Relaxed structures: Fm-3m Rh(111) on P63/mmc Ru(0001)

1 cell of Rh(111) on 1 of Ru(0001), with [1-10] along [11-20]; the film is strained by +0.6% and +0.6% in the plane and −0.1% along its normal. The learned potential PET-MAD placed the film on the substrate, for up to three pairs of terminations. DFT then relaxed up to 6 Å on each side of the interface, with the rest of the substrate held and the rest of the film rigid, and the same atoms of each slab alone.

The strained slab of Fm-3m Rh(111) alone (Rh6), relaxed in r2SCAN+rVV10:
6
Lattice="2.6992 0 0 -1.3496 2.3375 0 0 0 24" pbc="T T F"
Rh 0.008 1.56 6.613
Rh 1.355 0.774 8.742
Rh -1.347 2.335 10.901
Rh 0.008 1.558 13.098
Rh 1.355 0.775 15.258
Rh -1.342 2.333 17.387
